Relaxed structures from a DFT study of these cases:
- Al on In's site with added H near the interface of amorphous HfO2 on amorphous In3GaZn2O8
- Al on In's site near the interface of amorphous HfO2 on amorphous In3GaZn2O8

They can include metastable forms and reference structures, such as a clean host or a free molecule. Learned potentials proposed many of the starting structures, and made any amorphous part.

A periodic cell (AlGa10Hf40In29O160Zn20, charge -1, net moment 1 μB), relaxed in r2SCAN:
260
Lattice="11 0 0 0 11 0 0 0 26.6804" pbc="T T T"
O 4.339 5.739 0.32
In 1.722 9.255 0.266
O 5.059 0.003 0.495
Ga 0.833 4.085 0.743
O 3.478 8.263 0.712
O 10.493 5.388 0.891
In 9.613 1.841 0.954
Zn 5.06 1.868 1.094
O 0.406 7.775 1.11
O 7.002 5.296 1.422
Zn 6.897 7.386 1.42
O 7.399 9.666 1.471
O 8.847 7.342 1.56
In 9.607 9.387 1.789
O 0.572 2.613 1.901
O 0.696 10.213 1.889
In 1.868 0.964 2.018
O 1.939 5.055 1.978
In 4.858 9.516 1.965
In 3.663 6.506 2.112
Zn 7.222 0.405 2.332
In 8.883 5.259 2.34
O 3.571 2.167 2.439
Ga 0.737 6.46 2.407
O 9.231 0.402 2.465
O 6.437 2.27 2.492
Zn 5.934 4.114 2.47
O 9.144 3.197 2.769
O 5.389 7.614 2.75
O 3.125 10.416 2.936
Zn 3.032 3.81 3.327
O 2.118 7.354 3.285
O 4.607 5.027 3.466
O 5.772 10.707 3.555
O 10.507 5.916 3.656
In 1.526 9.258 3.711
Zn 4.232 0.859 3.86
O 10.258 9.085 3.878
Zn 7.744 2.455 3.972
In 0.006 3.396 4.003
O 7.883 5.614 4.241
O 0.713 1.278 4.252
In 9.95 0.132 4.507
In 5.769 6.577 4.672
In 9.236 7.377 4.669
O 1.866 3.984 4.822
O 8.002 0.7 4.928
O 7.278 8.092 4.895
In 6.642 9.947 5.337
O 3.514 1.344 5.531
O 7.05 3.11 5.69
O 9.809 3.679 5.665
O 3.835 6.924 5.67
O 1.865 9.358 5.767
Ga 8.099 4.657 5.87
In 1.548 1.111 6.238
In 2.614 5.286 6.275
O 6.319 5.514 6.388
O 4.762 9.721 6.375
O 10.649 0.041 6.516
O 9.946 7.9 6.547
Ga 3.361 8.485 6.517
In 7.648 1.444 6.946
Zn 5.509 3.613 6.923
Ga 4.282 0.426 6.955
Zn 0.324 9.175 6.979
O 7.494 10.373 7.211
O 5.589 1.601 7.456
O 8.816 5.299 7.482
O 3.849 4.293 7.58
O 1.082 5.493 7.627
In 10.601 3.968 7.695
O 0.868 2.229 7.934
Ga 9.177 7.039 7.937
O 2.753 0.29 7.954
O 9.086 2.333 8.099
Zn 6.393 6.087 8.185
O 2.829 8.07 8.236
In 10.326 0.59 8.57
O 7.579 7.576 8.753
O 6.333 4.13 8.879
O 0.494 9.768 8.855
Zn 1.517 6.762 9.075
In 7.052 9.695 9.098
Zn 2.173 1.871 9.349
O 10.42 7.009 9.293
Zn 5.456 1.331 9.47
In 2.633 9.719 9.537
In 4.326 4.473 9.621
O 5.027 10.4 9.591
O 7.319 1.23 9.76
In 8.036 3.357 9.777
O 10.061 4.227 9.824
O 5.327 6.545 9.833
O 9.062 10.047 9.761
O 3.997 2.439 9.906
Ga 10.492 8.812 10.268
O 10.478 1.199 10.537
O 2.887 5.911 10.468
O 1.232 8.071 10.729
O 2.366 0.367 10.81
Ga 9.838 5.901 10.782
Al 4.111 7.127 10.982
In 7.102 7.096 10.989
O 1.689 2.998 11.153
O 8.024 5.271 11.188
O 6.705 9.097 11.2
In 8.573 0.574 11.292
O 3.715 8.796 11.312
O 9.202 7.66 11.351
Ga 5.135 10.053 11.523
In 10.648 3.034 11.615
O 8.533 2.703 11.804
Zn 0.774 0.347 11.877
In 3.552 1.889 11.948
O 4.063 4.018 12.118
In 2.067 4.811 12.128
O 10.764 9.706 12.147
O 5.41 0.84 12.223
O 10.91 5.257 12.179
O 5.156 6.748 12.458
In 1.28 8.276 12.796
Zn 8.11 4.236 12.924
In 9.084 8.789 13.125
O 8.05 10.702 13.078
O 10.8 1.486 13.164
Ga 4.98 5.081 13.257
O 2.205 6.454 13.484
O 2.591 0.976 13.593
O 5.118 9.806 13.597
O 6.435 4.155 13.794
Zn 5.782 8.007 13.934
O 1.206 3.864 13.951
O 10.626 7.531 13.957
O 7.629 7.603 13.966
Hf 6.309 0.382 14.194
O 9.265 4.627 14.415
Hf 0.079 5.623 14.402
Zn 3.345 10.346 14.366
Zn 9.724 0.703 14.674
Hf 1.149 2 14.706
O 2.223 8.754 14.674
O 4.314 5.294 14.987
O 5.217 1.94 15.069
O 8.018 0.439 15.418
Hf 3.089 6.951 15.389
O 0.427 10.919 15.386
Zn 8.301 6.706 15.507
O 10.395 2.396 15.69
O 4.867 7.95 15.652
Hf 5.833 3.903 15.762
O 1.518 5.801 15.973
O 5.746 10.713 16.106
O 2.452 2.389 16.224
O 10.022 5.979 16.273
O 3.057 10.744 16.301
O 7.495 2.829 16.38
Hf 9.272 3.894 16.416
O 6.958 5.464 16.363
Hf 1.324 9.736 16.672
Hf 4.312 1.223 16.817
O 7.641 7.955 17
Hf 5.794 8.922 17.169
Hf 7.791 0.952 17.333
O 4.66 3.413 17.325
O 2.479 7.836 17.301
O 10.783 8.303 17.386
O 0.108 4.096 17.616
Hf 0.623 6.434 17.707
O 9.474 10.697 17.661
Hf 1.995 3.328 17.909
O 8.617 4.653 18.21
O 5.924 1.273 18.276
O 9.219 2.076 18.287
Hf 7.075 6.022 18.329
Hf 9.015 8.821 18.32
O 5.292 7.381 18.406
O 4.48 9.889 18.508
O 7.203 10.034 18.484
O 1.268 10.669 18.477
O 3.349 1.891 18.661
O 2.175 5.168 18.756
O 0.884 2.132 19.129
Hf 10.469 0.561 19.244
O 5.97 4.819 19.323
Hf 5.226 3.002 19.424
Hf 10.03 3.675 19.445
Hf 3.586 8.144 19.351
O 10.661 5.866 19.52
O 8.334 7.198 19.473
O 1.463 7.707 19.732
O 9.992 9.486 19.994
Hf 5.885 10.693 20.014
Hf 2.489 0.673 20.074
O 6.82 2.44 20.478
O 4.511 1.037 20.704
O 9.815 1.939 20.725
O 8.692 4.511 20.727
Hf 1.514 5.772 20.66
O 3.613 6.59 20.66
O 2.709 9.701 20.713
O 5.081 9.039 20.899
O 0.631 0.177 21.009
O 0.471 3.991 21.048
O 4.282 3.693 21.126
Hf 9.28 6.354 21.144
Hf 0.692 9.072 21.186
O 7.329 10.657 21.353
O 2.292 1.926 21.7
O 0.089 6.981 21.886
Hf 7.474 3.476 21.982
Hf 0.311 2.14 22.09
O 8.014 7.622 22.077
Hf 4.393 5.495 22.213
O 6.406 5.201 22.374
O 2.254 5.636 22.544
Hf 4.141 2.147 22.64
Hf 3.903 9.13 22.579
Hf 8.203 9.537 22.649
O 1.959 8.562 22.808
O 10.218 9.399 22.787
O 4.183 0.03 23.096
O 8.854 5.381 23.075
O 6.178 2.352 23.232
O 8.889 2.62 23.265
O 4.805 7.365 23.263
O 4.031 4.052 23.615
O 0.601 0.672 23.722
O 0.43 3.25 23.811
Hf 7.25 6.596 23.8
Hf 1.345 6.874 23.834
O 7.271 8.66 24.248
O 8.614 10.931 24.225
O 3.207 1.836 24.541
Hf 9.719 4.207 24.537
Hf 7.519 1.705 24.671
Hf 10.499 10.249 24.689
O 3.747 9.197 24.841
O 6.126 0.19 24.903
O 10.925 5.908 24.897
O 5.751 5.785 24.99
O 2.8 6.307 25.046
O 0.581 8.505 25.231
Hf 4.117 0.12 25.252
Hf 1.168 1.888 25.276
O 8.032 3.517 25.474
O 8.396 6.272 25.48
Hf 3.861 4.309 25.591
Hf 4.484 7.382 25.594
Hf 7.272 9.902 26.077
O 10.833 0.564 26.193
O 10.591 3.12 26.187
O 9.277 9.153 26.203
O 5.285 3.13 26.34
O 2.163 3.514 26.271
Zn 6.75 4.681 26.306
Hf 10.022 7.112 26.352
O 2.379 0.318 26.493
O 6.054 8.278 26.536
O 7.934 0.963 26.61

A periodic cell (AlGa10Hf40In29O160Zn20, charge +2), relaxed in r2SCAN:
260
Lattice="11 0 0 0 11 0 0 0 26.6804" pbc="T T T"
O 4.335 5.733 0.339
In 1.707 9.239 0.255
O 5.045 0.019 0.503
Ga 0.825 4.086 0.738
O 3.461 8.258 0.725
O 10.498 5.399 0.925
In 9.616 1.838 0.952
Zn 5.065 1.887 1.058
O 0.385 7.794 1.134
O 6.988 5.304 1.433
Zn 6.889 7.387 1.41
O 7.39 9.661 1.472
O 8.835 7.348 1.574
In 9.584 9.399 1.79
In 1.881 0.959 1.915
O 0.57 2.611 1.911
In 4.858 9.513 1.942
O 0.672 10.232 1.882
O 1.927 5.06 1.98
In 3.643 6.517 2.118
Zn 7.202 0.444 2.233
In 8.866 5.284 2.349
O 3.554 2.175 2.374
Ga 0.714 6.459 2.407
O 9.207 0.415 2.485
O 6.397 2.289 2.509
Zn 5.89 4.133 2.454
O 9.121 3.216 2.763
O 5.381 7.621 2.763
O 3.114 10.427 2.9
Zn 3.002 3.8 3.256
O 2.093 7.347 3.31
O 4.575 5.032 3.487
O 5.772 10.73 3.521
O 10.493 5.938 3.681
In 1.506 9.272 3.654
Zn 4.231 0.886 3.778
O 10.24 9.104 3.895
Zn 7.719 2.462 3.961
In 10.963 3.397 3.967
O 0.625 1.302 4.277
O 7.88 5.665 4.253
In 9.915 0.129 4.529
In 5.787 6.606 4.646
In 9.252 7.4 4.707
O 1.842 3.922 4.773
O 7.296 8.124 4.933
O 7.992 0.737 4.958
In 6.629 9.983 5.286
O 3.483 1.396 5.433
O 9.767 3.695 5.636
O 3.834 6.948 5.637
O 7.024 3.155 5.676
O 1.834 9.407 5.706
Ga 8.079 4.691 5.86
In 2.604 5.29 6.121
In 1.525 1.193 6.18
O 4.731 9.758 6.335
O 6.303 5.563 6.382
Ga 3.326 8.524 6.409
O 10.662 0.03 6.559
O 9.964 7.946 6.606
Ga 4.271 0.493 6.834
Zn 5.465 3.692 6.878
In 7.594 1.495 6.953
Zn 0.383 9.198 7.027
O 7.403 10.421 7.188
O 5.528 1.687 7.395
O 0.995 5.502 7.401
O 3.788 4.368 7.528
O 8.823 5.341 7.481
In 10.549 3.975 7.642
O 2.74 0.398 7.85
O 0.828 2.269 7.91
Ga 9.213 7.053 7.978
O 9.056 2.381 8.08
O 2.68 8.167 8.123
Zn 6.337 6.146 8.181
In 10.303 0.648 8.541
Zn 1.524 6.705 8.777
O 7.572 7.557 8.766
O 6.28 4.234 8.861
In 6.946 9.648 9.017
O 0.512 9.744 8.998
Zn 2.132 2.004 9.317
Zn 5.381 1.445 9.392
O 10.558 7.113 9.37
In 2.76 9.903 9.357
O 5.013 10.51 9.503
In 4.259 4.598 9.569
O 7.237 1.404 9.703
O 8.935 10.135 9.653
In 7.985 3.456 9.751
O 10.012 4.303 9.816
O 3.941 2.564 9.885
O 5.114 6.605 9.884
Ga 10.256 8.906 10.185
O 2.647 6.002 10.327
O 10.355 1.214 10.517
O 2.352 0.474 10.717
Ga 9.757 5.944 10.797
In 6.885 7.061 11.013
O 1.569 3.003 11.126
Al 3.799 7.208 11.126
O 3.627 8.943 11.058
O 6.62 9.105 11.13
In 8.402 0.65 11.223
O 7.95 5.309 11.201
O 9.061 7.704 11.239
Ga 5.077 10.102 11.466
In 10.549 3.028 11.631
Zn 0.726 0.377 11.707
O 8.473 2.742 11.804
In 3.534 1.929 11.918
O 10.817 9.596 11.907
In 1.926 4.853 11.983
O 3.921 4.11 12.084
O 5.391 0.861 12.18
O 10.833 5.328 12.185
O 5.01 6.786 12.476
O 2.306 7.486 12.504
Zn 8.028 4.262 12.941
In 8.887 8.759 13.022
O 8.026 10.681 12.993
O 10.851 1.403 13.152
Ga 4.857 5.104 13.278
O 2.211 6.411 13.528
In 0.947 8.897 13.5
O 5.08 9.807 13.538
O 2.604 0.975 13.585
O 6.338 4.182 13.753
O 1.184 3.95 13.892
O 7.527 7.493 13.885
Zn 5.7 8.01 13.937
O 10.431 7.563 13.965
Hf 6.3 0.373 14.196
O 9.299 4.473 14.385
Hf 10.978 5.659 14.387
Zn 3.424 10.396 14.459
Hf 1.203 2.138 14.607
Zn 9.812 0.56 14.723
O 2.406 8.695 14.922
O 5.216 1.916 15.042
O 4.265 5.247 15.036
O 0.31 10.283 15.109
O 8.024 0.364 15.38
Zn 8.212 6.712 15.511
Hf 3.161 6.919 15.578
O 10.499 2.221 15.697
O 4.935 7.905 15.698
Hf 5.839 3.876 15.75
O 1.443 5.86 15.911
O 5.68 10.669 16.055
O 2.451 2.451 16.179
O 9.943 5.918 16.235
O 7.518 2.776 16.308
O 2.937 10.835 16.319
Hf 9.303 3.788 16.409
O 6.913 5.449 16.361
Hf 4.312 1.221 16.825
Hf 1.355 9.601 16.778
O 7.661 7.946 16.992
Hf 5.82 8.914 17.213
Hf 7.81 0.91 17.311
O 4.682 3.372 17.313
O 2.512 7.831 17.395
O 10.791 8.217 17.43
O 0.102 4.067 17.582
O 9.512 10.664 17.626
Hf 0.544 6.322 17.708
Hf 1.992 3.288 17.914
O 9.225 2.055 18.238
O 8.616 4.603 18.161
O 5.942 1.248 18.251
Hf 7.079 5.986 18.336
Hf 9.025 8.794 18.334
O 5.312 7.369 18.424
O 4.487 9.885 18.505
O 7.224 10.033 18.474
O 1.258 10.627 18.498
O 3.345 1.861 18.648
O 2.14 5.15 18.713
O 0.874 2.1 19.116
Hf 10.461 0.534 19.252
O 5.976 4.784 19.322
Hf 5.233 2.973 19.434
Hf 3.612 8.136 19.42
Hf 10.009 3.652 19.453
O 10.642 5.828 19.522
O 8.336 7.172 19.468
O 1.479 7.697 19.794
O 9.986 9.48 19.997
Hf 5.887 10.694 20.025
Hf 2.485 0.661 20.093
O 6.821 2.394 20.475
O 3.622 6.527 20.641
O 4.505 1.025 20.701
O 9.796 1.925 20.706
O 8.664 4.497 20.707
Hf 1.513 5.76 20.667
O 2.708 9.702 20.743
O 5.069 9.027 20.903
O 0.62 0.17 21.013
O 0.46 3.968 21.036
O 4.293 3.671 21.131
Hf 9.265 6.335 21.164
Hf 0.687 9.059 21.212
O 7.329 10.637 21.355
O 2.283 1.917 21.704
O 0.079 6.955 21.892
Hf 7.463 3.451 21.982
Hf 0.295 2.125 22.089
O 8.002 7.612 22.081
Hf 4.394 5.478 22.226
O 6.405 5.183 22.383
O 2.249 5.627 22.545
Hf 4.133 2.142 22.649
Hf 3.893 9.127 22.606
Hf 8.191 9.524 22.665
O 1.95 8.55 22.828
O 10.204 9.385 22.801
O 4.187 0.028 23.104
O 8.851 5.369 23.073
O 6.173 2.341 23.237
O 8.879 2.608 23.265
O 4.792 7.355 23.265
O 4.021 4.039 23.623
O 0.589 0.664 23.72
O 0.422 3.244 23.808
Hf 7.242 6.582 23.803
Hf 1.335 6.855 23.842
O 8.6 10.92 24.25
O 7.256 8.643 24.262
O 3.196 1.827 24.549
Hf 9.711 4.202 24.538
Hf 7.506 1.704 24.682
Hf 10.49 10.246 24.695
O 6.121 0.184 24.915
O 10.918 5.896 24.917
O 3.736 9.191 24.851
O 5.741 5.786 24.998
O 2.792 6.293 25.059
O 0.566 8.492 25.239
Hf 4.114 0.116 25.253
Hf 1.158 1.896 25.261
O 8.036 3.508 25.486
O 8.389 6.263 25.489
Hf 3.855 4.308 25.598
Hf 4.474 7.372 25.597
Hf 7.268 9.888 26.071
O 10.824 0.576 26.196
O 10.591 3.133 26.197
O 9.273 9.152 26.217
O 5.303 3.139 26.32
O 2.167 3.495 26.291
Zn 6.76 4.688 26.307
Hf 10.013 7.111 26.359
O 2.365 0.296 26.489
O 7.91 0.965 26.648
O 6.025 8.291 26.556

A periodic cell (AlGa10Hf40In29O160Zn20, charge +1, net moment 1 μB), relaxed in r2SCAN:
260
Lattice="11 0 0 0 11 0 0 0 26.6804" pbc="T T T"
O 4.346 5.754 0.331
In 1.719 9.264 0.265
O 5.068 0.013 0.505
Ga 0.839 4.094 0.743
O 3.473 8.274 0.723
O 10.508 5.405 0.909
In 9.624 1.846 0.952
Zn 5.069 1.877 1.088
O 0.394 7.803 1.127
O 7.011 5.302 1.424
Zn 6.901 7.389 1.421
O 7.407 9.674 1.48
O 8.847 7.351 1.59
In 9.611 9.398 1.787
O 0.587 2.624 1.914
O 0.699 10.234 1.897
In 1.888 0.971 1.986
O 1.944 5.064 1.981
In 4.866 9.518 1.961
In 3.659 6.518 2.118
Zn 7.22 0.422 2.308
In 8.887 5.262 2.341
O 3.578 2.173 2.437
Zn 5.926 4.12 2.446
Ga 0.733 6.466 2.403
O 9.234 0.414 2.469
O 6.438 2.28 2.499
O 9.155 3.202 2.774
O 5.39 7.619 2.761
O 3.13 10.425 2.929
Zn 3.034 3.818 3.309
O 2.111 7.358 3.291
O 4.613 5.03 3.464
O 5.776 10.717 3.552
O 10.51 5.923 3.662
In 1.53 9.267 3.691
Zn 4.232 0.863 3.853
O 10.261 9.098 3.882
Zn 7.749 2.454 3.966
In 0.018 3.393 3.993
O 7.894 5.617 4.244
O 0.708 1.28 4.263
In 9.95 0.141 4.499
In 5.778 6.574 4.663
In 9.239 7.381 4.651
O 1.872 3.987 4.808
O 8.006 0.698 4.927
O 7.286 8.093 4.889
In 6.643 9.947 5.32
O 3.509 1.335 5.525
O 7.063 3.103 5.688
O 9.819 3.663 5.652
O 3.836 6.917 5.658
O 1.865 9.368 5.748
Ga 8.11 4.65 5.86
In 1.551 1.077 6.231
In 2.623 5.278 6.263
O 6.325 5.509 6.374
O 4.763 9.711 6.354
O 10.645 0.021 6.505
O 9.952 7.879 6.533
Ga 3.358 8.482 6.494
Ga 4.285 0.414 6.939
In 7.653 1.434 6.942
Zn 5.518 3.605 6.908
Zn 0.325 9.157 6.964
O 7.492 10.362 7.196
O 5.593 1.589 7.433
O 8.825 5.278 7.473
O 3.861 4.288 7.565
O 1.092 5.468 7.615
In 10.609 3.948 7.679
O 2.764 0.269 7.948
O 0.873 2.205 7.922
Ga 9.189 7.016 7.925
O 9.097 2.317 8.087
Zn 6.396 6.076 8.17
O 2.821 8.058 8.21
In 10.332 0.575 8.555
O 7.591 7.556 8.742
O 0.5 9.755 8.839
O 6.344 4.119 8.867
Zn 1.526 6.74 9.06
In 7.062 9.668 9.077
Zn 2.185 1.854 9.33
O 10.432 6.986 9.28
Zn 5.464 1.312 9.444
In 2.642 9.696 9.527
In 4.336 4.462 9.605
O 5.054 10.38 9.58
O 7.327 1.223 9.733
O 9.068 10.03 9.742
In 8.041 3.345 9.767
O 10.065 4.21 9.81
O 5.335 6.532 9.821
O 4.009 2.427 9.881
Ga 10.498 8.789 10.242
O 10.476 1.178 10.525
O 2.894 5.891 10.461
O 1.242 8.06 10.712
O 2.38 0.35 10.798
Ga 9.847 5.877 10.775
Al 4.118 7.11 10.972
In 7.107 7.074 10.976
O 1.703 2.969 11.145
O 8.035 5.25 11.202
O 6.745 9.091 11.205
In 8.559 0.549 11.266
O 9.211 7.636 11.325
O 3.736 8.783 11.289
Ga 5.16 10.034 11.513
In 10.656 3.017 11.592
Zn 0.766 0.314 11.82
O 8.541 2.674 11.789
In 3.584 1.873 11.915
O 4.082 4.001 12.114
In 2.081 4.779 12.125
O 10.765 9.684 12.146
O 5.443 0.83 12.208
O 10.917 5.217 12.173
O 5.165 6.737 12.445
In 1.257 8.231 12.78
Zn 8.116 4.188 12.928
O 10.822 1.471 13.148
In 9.078 8.751 13.094
O 8.125 10.718 13.106
Ga 4.993 5.074 13.251
O 2.195 6.423 13.482
O 2.655 0.951 13.58
O 5.142 9.8 13.578
O 6.45 4.161 13.809
O 1.226 3.808 13.948
O 10.603 7.464 13.93
Zn 5.772 7.991 13.933
O 7.622 7.594 13.962
Hf 6.298 0.404 14.198
O 9.337 4.429 14.424
Hf 0.084 5.559 14.405
Zn 3.381 10.285 14.369
Zn 9.668 0.624 14.532
Hf 1.23 1.911 14.645
O 2.182 8.755 14.646
O 4.324 5.314 14.982
O 5.203 1.957 15.069
O 0.388 0.007 15.415
O 7.996 0.478 15.421
Hf 3.061 6.955 15.379
Zn 8.304 6.794 15.537
O 10.299 2.435 15.579
O 4.832 7.968 15.64
Hf 5.807 3.914 15.769
O 1.5 5.787 15.971
O 5.712 10.72 16.085
O 2.408 2.372 16.223
O 9.976 5.981 16.241
O 3.027 10.745 16.276
O 7.439 2.833 16.425
O 7.049 5.421 16.361
Hf 9.166 3.961 16.508
Hf 1.302 9.745 16.689
Hf 4.287 1.226 16.819
O 7.604 7.969 17.012
Hf 5.756 8.944 17.166
Hf 7.773 0.967 17.334
O 4.602 3.432 17.312
O 2.418 7.861 17.263
O 10.742 8.317 17.378
O 0.083 4.096 17.58
Hf 0.611 6.458 17.703
O 9.447 10.718 17.68
Hf 1.992 3.352 17.896
O 9.27 2.134 18.179
O 5.897 1.282 18.267
O 8.6 4.702 18.282
Hf 7.039 6.066 18.334
Hf 8.988 8.842 18.345
O 5.262 7.392 18.394
O 4.452 9.908 18.497
O 7.174 10.047 18.478
O 1.259 10.681 18.47
O 3.334 1.901 18.657
O 2.15 5.193 18.743
O 0.884 2.156 19.12
Hf 10.472 0.583 19.232
O 5.946 4.829 19.295
Hf 5.207 3.012 19.422
Hf 3.58 8.167 19.389
Hf 10.052 3.7 19.46
O 10.659 5.88 19.515
O 8.305 7.215 19.485
O 1.465 7.729 19.73
O 9.988 9.5 19.994
Hf 5.866 10.705 20.016
Hf 2.481 0.7 20.089
O 6.819 2.451 20.45
O 4.498 1.054 20.706
O 9.799 1.955 20.685
Hf 1.512 5.791 20.665
O 3.606 6.591 20.664
O 2.691 9.727 20.726
O 8.718 4.513 20.765
O 5.049 9.04 20.883
O 0.613 0.201 21.003
O 0.476 3.999 21.048
O 4.287 3.703 21.132
Hf 9.269 6.372 21.157
Hf 0.68 9.089 21.197
O 7.305 10.658 21.354
O 2.277 1.94 21.714
O 0.086 6.996 21.88
Hf 7.458 3.478 21.972
Hf 0.288 2.147 22.093
O 8.001 7.64 22.084
Hf 4.392 5.506 22.228
O 6.408 5.213 22.373
Hf 4.134 2.16 22.649
O 2.248 5.648 22.55
Hf 3.89 9.142 22.595
Hf 8.19 9.552 22.66
O 1.95 8.574 22.817
O 10.208 9.412 22.79
O 4.188 0.041 23.101
O 8.861 5.42 23.096
O 6.178 2.356 23.229
O 8.894 2.633 23.247
O 4.799 7.381 23.266
O 4.03 4.06 23.624
O 0.592 0.684 23.721
O 0.432 3.26 23.812
Hf 7.25 6.611 23.808
Hf 1.343 6.882 23.845
O 8.613 10.946 24.234
O 7.265 8.673 24.262
O 3.205 1.841 24.548
Hf 9.723 4.217 24.53
Hf 7.52 1.717 24.67
Hf 10.496 10.259 24.693
O 6.127 0.206 24.913
O 10.922 5.919 24.911
O 3.738 9.209 24.85
O 5.744 5.799 24.991
O 2.798 6.319 25.059
O 0.578 8.516 25.239
Hf 4.122 0.131 25.258
Hf 1.171 1.903 25.271
O 8.038 3.528 25.466
O 8.383 6.294 25.506
Hf 3.866 4.324 25.602
Hf 4.483 7.395 25.601
Hf 7.27 9.914 26.086
O 10.842 0.576 26.198
O 10.595 3.137 26.196
O 9.277 9.166 26.216
O 2.171 3.517 26.279
Zn 6.764 4.702 26.299
O 5.293 3.15 26.352
Hf 10.018 7.122 26.36
O 2.385 0.326 26.507
O 7.934 0.98 26.622
O 6.043 8.297 26.558
